Relaxed surfaces of Sr2ZnGe2OSe6 (P-421m)

Miller indices refer to the conventional cell with roughly a = 9.8 Å, c = 6.4 Å. A slab's termination, or an adsorbate's site, needn't be the most stable one. Unless it was free, the lattice is the bulk crystal's, which may come from another functional.

A (110) slab (8 Ge, 4 O, 24 Se, 8 Sr and 4 Zn atoms), relaxed in r2SCAN+rVV10 with the first 16 atoms held:
48
Lattice="6.4071 0 0 0 13.8525 0 0 0 29.2525" pbc="T T F"
Ge 0.542 10.389 12.86
Se 4.775 0.781 13.006
Se 4.775 6.145 13.006
Se 4.667 10.389 13.035
Sr 3.192 3.463 13.317
Se 1.632 8.547 13.845
Se 1.632 12.232 13.845
Zn 0 0 14.626
Zn 0 6.926 14.626
Se 1.632 1.621 15.407
Se 1.632 5.306 15.407
Sr 3.192 10.389 15.936
Se 4.667 3.463 16.218
Se 4.775 7.707 16.247
Se 4.775 13.071 16.247
Ge 0.542 3.463 16.392
Se 1.713 12.244 8.44
Se 1.585 8.301 8.619
Zn 5.9 12.826 8.849
Se 4.727 0.989 9.197
Se 4.906 6.119 9.193
Se 4.875 10.687 9.207
Sr 3.179 3.681 9.339
Ge 0.806 10.234 9.426
Se 1.679 1.603 11.098
Ge 5.808 5.223 11.107
Sr 3.262 8.211 11.101
Ge 5.805 1.811 11.171
O 5.04 3.485 11.175
O 1.371 10.446 11.204
Sr 3.121 12.53 11.186
Se 1.692 5.354 11.339
Se 1.692 12.28 17.914
O 1.371 3.52 18.049
Sr 3.121 5.604 18.066
Ge 5.805 8.737 18.082
O 5.04 10.411 18.077
Ge 5.808 12.149 18.146
Sr 3.262 1.285 18.151
Se 1.679 8.529 18.154
Ge 0.806 3.307 19.827
Sr 3.179 10.608 19.914
Se 4.875 3.761 20.046
Se 4.727 7.915 20.056
Se 4.906 13.045 20.06
Zn 5.9 5.9 20.403
Se 1.585 1.375 20.634
Se 1.713 5.318 20.812

A (110) slab (8 Ge, 4 O, 24 Se, 8 Sr and 4 Zn atoms), relaxed in r2SCAN+rVV10 with the first 20 atoms held:
48
Lattice="6.4071 0 0 0 13.8525 0 0 0 28.7243" pbc="T T F"
Se 1.74 1.591 11.944
Ge 5.865 1.766 11.944
O 5.125 3.463 11.944
Ge 5.865 5.16 11.944
Se 1.74 5.335 11.944
Sr 3.215 8.236 11.944
O 1.282 10.389 11.944
Sr 3.215 12.543 11.944
Ge 0.542 10.389 13.641
Se 4.775 0.781 13.787
Se 4.775 6.145 13.787
Se 4.667 10.389 13.816
Sr 3.192 3.463 14.098
Se 1.632 8.547 14.626
Se 1.632 12.232 14.626
Zn 0 0 15.407
Zn 0 6.926 15.407
Se 1.632 1.621 16.189
Se 1.632 5.306 16.189
Sr 3.192 10.389 16.717
Se 1.597 2.239 7.723
Se 1.597 4.688 7.723
Se 1.744 8.547 9.196
Se 1.744 12.232 9.196
Zn 0.753 0.562 9.284
Zn 0.753 6.365 9.284
Sr 3.357 3.463 9.862
Se 4.869 0.769 10.07
Se 4.869 6.158 10.07
Se 4.695 10.389 10.056
Ge 0.543 10.389 10.221
Se 4.645 3.463 16.967
Se 4.759 7.68 17.03
Se 4.759 13.099 17.03
Ge 0.525 3.463 17.16
O 5.076 10.389 18.821
Sr 3.289 1.298 18.884
O 1.191 3.463 18.877
Sr 3.289 5.628 18.884
Se 1.692 8.483 18.872
Ge 5.794 8.658 18.914
Ge 5.794 12.12 18.914
Se 1.692 12.295 18.872
Ge 0.503 3.463 20.628
Sr 3.299 10.389 20.68
Se 4.601 3.463 20.759
Se 4.866 7.748 20.828
Se 4.866 13.031 20.828

A (100) slab (8 Ge, 4 O, 24 Se, 8 Sr and 4 Zn atoms), relaxed in r2SCAN+rVV10:
48
Lattice="6.4071 0 0 0 9.7952 0 0 0 36.4913" pbc="T T F"
Se 0.962 9.295 8.177
Sr 3.797 8.656 9.259
Se 4.67 1.676 9.722
Ge 0.498 1.093 9.782
Se 1.722 3.151 9.941
O 1.216 0.317 11.319
Se 1.772 6.74 11.316
Zn 0.577 4.609 11.392
Se 4.74 8.444 12.207
Ge 0.623 8.646 12.194
Sr 3.16 1.566 12.391
Se 4.874 4.372 12.515
Sr 3.26 6.457 14.222
Se 1.694 9.125 14.234
Se 1.742 3.66 14.367
Ge 5.854 3.739 14.563
Se 4.805 1.73 15.175
Zn 0.009 0.011 15.816
O 5.129 4.94 15.762
Se 4.765 8.132 16.401
Ge 5.875 6.136 16.974
Se 1.751 6.216 17.105
Sr 3.203 3.384 17.301
Se 1.627 0.619 17.527
Se 4.781 5.517 18.965
Sr 3.204 8.281 19.191
Se 4.656 1.318 19.387
Ge 0.532 1.238 19.518
Se 1.642 3.235 20.09
O 1.278 0.042 20.729
Zn 6.398 4.908 20.675
Se 1.602 6.628 21.316
Ge 0.554 8.637 21.928
Se 4.665 8.558 22.124
Sr 3.147 1.559 22.269
Se 4.713 4.227 22.257
Se 1.533 9.269 23.976
Sr 3.247 6.463 24.1
Se 1.667 3.547 24.284
Ge 5.784 3.748 24.298
Zn 5.83 9.507 25.1
Se 4.635 1.842 25.175
O 5.191 5.215 25.172
Se 4.685 8.049 26.551
Ge 5.909 5.99 26.709
Se 1.737 6.574 26.769
Sr 2.61 3.759 27.232
Se 5.445 4.398 28.314

A (201) slab (12 Ge, 6 O, 36 Se, 12 Sr and 6 Zn atoms), relaxed in r2SCAN+rVV10 with the first 26 atoms held:
72
Lattice="9.7952 0 0 0 16.1291 0 0 0 27.3987" pbc="T T F"
Se 8.472 6.627 11.591
Se 3.574 10.759 11.917
Se 9.202 10.446 12.149
Se 8.097 14.334 12.236
Ge 6.098 15.569 12.417
O 4.898 14.253 12.921
Sr 8.272 3.745 12.971
Sr 6.421 11.792 12.957
Ge 8.595 8.366 13.075
Se 1.698 13.613 13.18
Se 0.594 1.47 13.341
Se 6.221 1.328 13.705
Se 1.323 5.02 13.694
Zn 4.898 7.206 13.699
Zn 0 15.271 13.699
Se 5.491 4.878 14.057
Se 6.596 8.864 14.219
Ge 3.698 14.111 14.324
Sr 3.375 2.603 14.428
Sr 1.523 10.685 14.442
O 0 8.224 14.478
Ge 1.2 6.908 14.982
Se 3.199 8.142 15.162
Se 4.304 12.031 15.25
Se 8.472 11.718 15.482
Se 3.574 15.85 15.808
Se 8.28 1.476 7.774
Se 9.204 5.283 8.166
Se 8.231 9.344 8.206
Ge 8.6 3.247 9.123
Se 1.854 8.574 9.13
Ge 6.457 10.382 9.071
Se 0.737 12.616 9.065
Sr 6.645 6.813 9.231
Sr 8.558 14.89 9.213
O 5.254 9.124 9.399
Se 6.11 12.53 9.577
Se 1.479 0.037 9.736
Zn 0.36 10.435 9.775
Se 5.478 15.895 10.153
Se 6.587 3.865 10.326
Zn 5.087 2.066 10.487
Sr 1.37 5.678 10.495
Ge 3.711 8.988 10.461
Sr 3.144 13.621 10.497
O 9.756 3.129 10.621
Ge 1.185 1.835 11.076
Se 3.137 3.188 11.248
Se 4.248 6.87 11.344
Se 9.146 15.607 16.055
Se 8.035 3.159 16.151
Ge 6.083 4.513 16.323
O 4.858 3.219 16.778
Sr 6.268 0.67 16.904
Zn 0.189 4.281 16.912
Sr 8.042 8.856 16.902
Ge 8.608 13.489 16.938
Se 1.69 2.483 17.072
Se 0.58 6.582 17.246
Zn 5.257 12.042 17.624
Se 6.377 6.311 17.662
Se 1.212 9.947 17.822
O 0.357 13.353 18
Sr 3.66 7.587 18.186
Sr 1.748 15.664 18.168
Ge 3.702 3.101 18.276
Se 5.635 9.861 18.333
Ge 1.559 12.095 18.327
Se 6.751 13.903 18.269
Se 4.307 1.065 19.233
Se 3.333 13.133 19.193
Se 3.382 4.872 19.625

A (211) slab (12 Ge, 6 O, 36 Se, 12 Sr and 6 Zn atoms), relaxed in r2SCAN+rVV10 with the first 27 atoms held:
72
Lattice="11.7046 0 0 4.6901 14.524 0 0 0 26.1044" pbc="T T F"
Se 4.293 10.312 11.059
Zn 4.69 7.918 11.172
Se 7.005 7.195 11.316
Se 14.948 13.747 11.656
O 7.496 1.448 11.895
Ge 10.09 10.857 12.231
Se 4.535 3.897 12.34
O 9.49 9.106 12.257
Sr 7.712 4.285 12.424
Ge 8.905 0.667 12.807
Se 12.36 10.582 12.802
Sr 11.823 7.499 12.852
Zn 12.296 2.635 12.98
Se 3.3 7.541 13.128
Ge 8.081 8.268 13.117
Sr 5.767 12.281 13.095
Se 1.982 0.721 13.532
Sr 5.163 1 13.549
Se 8.944 12.4 13.474
Se 9.981 2.557 13.713
Ge 3.389 5.274 13.765
Se 12.824 4.731 14.09
Se 9.185 6.491 14.202
Se 6.729 9.545 14.451
Se 12.491 14.271 14.675
Zn 12.887 11.877 14.788
Se 15.202 11.154 14.932
Se 10.982 3.249 7.487
Se 6.664 9.98 7.934
O 15.613 12.283 8.57
Se 12.639 14.462 8.655
Sr 11.036 0.286 8.821
Se 4.224 6.835 8.959
Ge 5.3 11.358 9.149
O 13.208 5.183 9.158
Ge 13.69 6.859 9.213
Ge 11.585 4.198 9.44
Se 6.849 3.633 9.47
Sr 3.643 3.695 9.476
Sr 8.989 8.491 9.505
Se 12.325 8.609 9.512
Sr 13.566 11.703 9.815
Se 10.215 11.311 9.895
Ge 6.952 1.417 10.1
Zn 8.741 13.14 10.087
Se 6.429 13.247 10.15
Se 4.649 0.862 10.435
Se 0.973 2.437 10.614
Se 10.256 5.626 10.721
Se 6.596 3.133 15.42
O 3.981 5.477 15.489
Ge 1.934 0.134 15.79
O 6.011 12.963 15.824
Sr 4.361 8.367 16.01
Se 12.861 7.865 16.105
Se 4.198 0.009 16.545
Ge 5.342 4.742 16.503
Sr 8.143 11.362 16.489
Sr 9.345 1.81 16.642
Zn 8.834 6.301 16.693
Se 11.435 11.509 16.764
Ge 4.513 12.216 16.807
Ge 11.278 9.259 16.939
Sr 13 4.876 17.087
Se 0.972 1.666 17.262
Se 6.469 6.578 17.351
Zn 3.369 1.984 17.594
Se 10.124 4.551 17.567
Se 9.291 8.606 17.757
Se 14.869 13.634 17.93
Se 5.593 10.528 17.974
Se 4.106 4.014 18.423

A (111) slab (12 Ge, 6 O, 36 Se, 12 Sr and 6 Zn atoms), relaxed in r2SCAN+rVV10 with the first 24 atoms held:
72
Lattice="11.7046 0 0 3.5072 11.1667 0 0 0 28.9056" pbc="T T F"
Se 8.634 2.042 12.403
Se 6.08 5.433 12.502
Se 14.611 9.757 12.502
Sr 11.811 1.702 12.608
Zn 4.69 3.443 12.6
Sr 9.262 5.175 12.608
Zn 12.296 9.026 12.6
Se 2.375 3.754 13.268
Se 11.899 6.725 13.268
O 5.392 8.254 14.011
Sr 7.724 9.966 14.054
Ge 7.488 1.201 14.197
Se 5.218 1.82 14.329
Se 10.906 10.016 14.329
Ge 5.991 6.589 14.554
Ge 3.983 9.325 14.554
Se 10.849 3.668 14.945
Se 1.58 0.191 15.005
Se 8.261 7.033 15.005
Sr 13.373 5.521 15.833
O 8.087 1.641 15.893
Se 4.845 5.531 16.229
Se 14.334 8.549 16.229
Ge 9.496 2.675 16.502
Se 12.172 4.639 7.588
Se 3.025 1.028 7.739
Se 9.493 8.161 7.739
Sr 3.512 4.185 8.176
Se 5.725 6.15 8.212
Sr 12.651 7.68 8.176
Se 3.484 9.202 8.212
Zn 0.924 0.104 8.492
Zn 7.982 6.434 8.492
Ge 11.048 3.814 9.435
Se 10.904 1.468 9.535
Se 8.766 4.38 9.535
Sr 7.695 1.353 9.645
O 9.082 10.963 9.649
Ge 4.023 0.735 9.84
Ge 9.513 9.202 9.84
Se 5.085 2.797 10.301
Se 2.63 6.227 10.274
Se 11.798 9.597 10.301
Sr 5.113 8.05 10.613
O 11.612 4.228 11.165
Se 8.274 8.035 11.389
Se 6.046 11.069 11.389
Ge 12.991 5.24 11.825
Se 8.588 10.601 17.112
Se 2.535 2.8 17.225
Se 11.037 7.162 17.225
Zn 1.282 0.671 17.36
Sr 5.707 2.574 17.417
Zn 8.631 6.605 17.36
Sr 11.771 10.257 17.417
Se 10.61 1.112 17.882
Se 8.339 4.206 17.882
O 1.965 5.738 18.49
Sr 4.283 7.44 18.663
Ge 7.494 9.797 18.993
Ge 2.615 4.144 19.129
Ge 12.343 6.836 19.129
Se 7.427 7.447 19.243
Se 5.231 10.438 19.243
Se 7.344 1.095 19.751
Se 4.705 4.482 19.925
Se 13.292 8.73 19.925
Sr 9.736 2.851 20.142
O 8.243 10.347 20.515
Se 12.739 3.582 20.922
Se 11.333 5.498 20.922
Ge 5.956 0.076 21.417
